Relaxed point defects in Sr5Pb3 (I4/mcm)

Each is one defect in a periodic cell, named by the atoms that it adds and removes. Nearby atoms may have rearranged, and its site needn't be the most stable one. Unless it was free, the lattice is the bulk crystal's, which may come from another functional.

One Sr vacancy (Pb18Sr29), relaxed in r2SCAN:
47
Lattice="4.349 4.349 8.2745 -8.698 8.698 0 0 -26.0939 0" pbc="T T T"
Sr -4.349 -13.06 0.033
Sr 0.014 -8.691 0.028
Pb -3.266 -7.616 0.015
Pb -7.625 -5.43 0.012
Pb -1.089 -3.328 0.017
Pb -5.413 -1.075 0.022
Pb -3.326 1.096 0.002
Pb -7.604 3.286 0.003
Sr -4.349 4.349 0
Sr -6.04 -15.948 2.251
Sr -1.544 -14.599 2.331
Sr -2.809 -10.244 2.33
Sr -5.883 -7.174 2.325
Sr -7.16 -2.826 2.344
Sr -2.66 -1.428 2.256
Sr -1.423 2.662 2.254
Sr -7.261 6.044 2.254
Sr -2.813 -18.931 2.36
Sr -7.164 -11.496 2.35
Sr -1.542 -5.877 2.361
Sr -5.879 1.551 2.373
Pb -4.364 -13.077 3.922
Pb -0.007 -8.71 4.131
Pb -4.342 -4.337 4.144
Pb -4.351 4.355 4.123
Pb 0.002 -17.402 4.151
Pb 0.015 0.03 4.353
Sr 1.53 -14.598 5.901
Sr 2.811 -10.221 5.93
Sr -2.807 -7.17 5.914
Sr 1.534 -5.873 5.949
Sr -1.54 -2.803 5.945
Sr 2.815 -1.551 5.924
Sr -2.805 1.552 5.944
Sr -1.536 5.884 5.915
Sr 2.912 -19.091 6.02
Sr -2.926 -15.709 6.021
Sr -1.689 -11.619 6.018
Sr 1.691 2.902 6.024
Sr 4.334 -13.054 8.246
Sr 0 0.013 8.242
Pb 3.255 -16.333 8.271
Pb -1.023 -14.143 8.273
Pb 1.064 -11.972 8.253
Pb -3.26 -9.719 8.258
Pb 3.276 -7.617 8.263
Pb -1.083 -5.431 8.259

One Pb vacancy (Pb17Sr30), relaxed in r2SCAN:
47
Lattice="4.349 4.349 8.2745 -8.698 8.698 0 0 -26.0939 0" pbc="T T T"
Sr -4.337 -21.74 0.007
Pb -1.041 -20.614 0.006
Sr -8.693 -17.384 0.007
Sr 0.006 -17.354 0.045
Pb -3.242 -16.289 0.022
Pb -7.567 -14.088 0.006
Sr -4.307 -13.041 0.045
Pb -1.079 -11.928 0.018
Pb -7.579 -5.428 0.018
Pb -5.446 -1.097 0.006
Sr -1.555 -5.904 2.283
Sr -2.842 -1.513 2.297
Sr -5.862 1.507 2.297
Sr -7.184 5.863 2.325
Sr -2.832 -18.905 2.355
Sr -5.858 -15.879 2.355
Sr -1.482 -14.529 2.36
Sr -7.163 -2.814 2.36
Sr -1.526 2.823 2.351
Sr -7.285 -11.634 2.464
Sr -2.713 -10.216 2.467
Sr -5.867 -7.062 2.467
Pb 0.062 -17.397 4.068
Pb -4.35 -12.985 4.068
Pb 0.005 -0.004 4.129
Pb -4.353 4.354 4.129
Pb 0 -8.621 4.21
Pb -4.272 -4.349 4.21
Sr 1.639 -5.883 5.813
Sr -1.534 -2.71 5.813
Sr 2.836 -18.909 5.924
Sr -2.829 -15.876 5.908
Sr -2.911 -7.26 5.856
Sr 2.793 -1.556 5.944
Sr -2.823 1.526 5.929
Sr 1.5 2.832 5.926
Sr -1.517 5.849 5.926
Sr 1.52 -14.53 5.965
Sr -1.483 -11.527 5.965
Sr 2.86 -10.187 5.956
Sr 4.294 -4.343 8.229
Sr 0.006 -0.055 8.229
Pb 3.253 1.077 8.246
Pb -3.272 7.602 8.246
Pb -1.082 -14.129 8.269
Pb 0.725 -3.624 8.269
Pb 1.092 5.441 8.255
